Relaxed crystal structures

Tl2ZrTe3 (P21/m), relaxed in r2SCAN+rVV10:
{"group": "P2_1/m", "cell": {"a": 8.409, "b": 4.187, "c": 11.319, "beta": 95.59}, "sites": [["Tl", "2e", 0.0688, 0.25, 0.1531], ["Tl", "2e", 0.7464, 0.25, 0.5008], ["Zr", "2e", 0.4069, 0.25, 0.8302], ["Te", "2e", 0.1152, 0.25, 0.6864], ["Te", "2e", 0.4393, 0.25, 0.2982], ["Te", "2e", 0.6994, 0.25, 0.0116]]}

Tl2ThSe3 (P21/m), relaxed in r2SCAN+rVV10:
{"group": "P2_1/m", "cell": {"a": 8.153, "b": 4.32, "c": 10.89, "beta": 93.52}, "sites": [["Tl", "2e", 0.0648, 0.25, 0.1638], ["Tl", "2e", 0.7635, 0.25, 0.5007], ["Th", "2e", 0.4171, 0.25, 0.8271], ["Se", "2e", 0.1157, 0.25, 0.6867], ["Se", "2e", 0.4412, 0.25, 0.3077], ["Se", "2e", 0.7014, 0.25, 0.0133]]}

Tl2ZrS3 (P21/m), relaxed in r2SCAN+rVV10:
{"group": "P2_1/m", "cell": {"a": 7.897, "b": 3.77, "c": 10.273, "beta": 97.35}, "sites": [["Tl", "2e", 0.0628, 0.25, 0.1609], ["Tl", "2e", 0.7508, 0.25, 0.5032], ["Zr", "2e", 0.4118, 0.25, 0.8353], ["S", "2e", 0.1358, 0.25, 0.6916], ["S", "2e", 0.456, 0.25, 0.2873], ["S", "2e", 0.6896, 0.25, 0.0154]]}

In2ThSe3 (P21/m), relaxed in r2SCAN+rVV10:
{"group": "P2_1/m", "cell": {"a": 8.25, "b": 4.265, "c": 10.862, "beta": 94.08}, "sites": [["In", "2e", 0.0419, 0.25, 0.1701], ["In", "2e", 0.7585, 0.25, 0.4917], ["Th", "2e", 0.4248, 0.25, 0.8275], ["Se", "2e", 0.1219, 0.25, 0.6866], ["Se", "2e", 0.4478, 0.25, 0.3159], ["Se", "2e", 0.7028, 0.25, 0.0166]]}

Tl2ThTe3 (P21/m), relaxed in r2SCAN+rVV10:
{"group": "P2_1/m", "cell": {"a": 8.531, "b": 4.559, "c": 11.523, "beta": 93.25}, "sites": [["Tl", "2e", 0.07, 0.25, 0.1651], ["Tl", "2e", 0.7597, 0.25, 0.4983], ["Th", "2e", 0.414, 0.25, 0.8277], ["Te", "2e", 0.1061, 0.25, 0.682], ["Te", "2e", 0.4338, 0.25, 0.3123], ["Te", "2e", 0.714, 0.25, 0.0088]]}
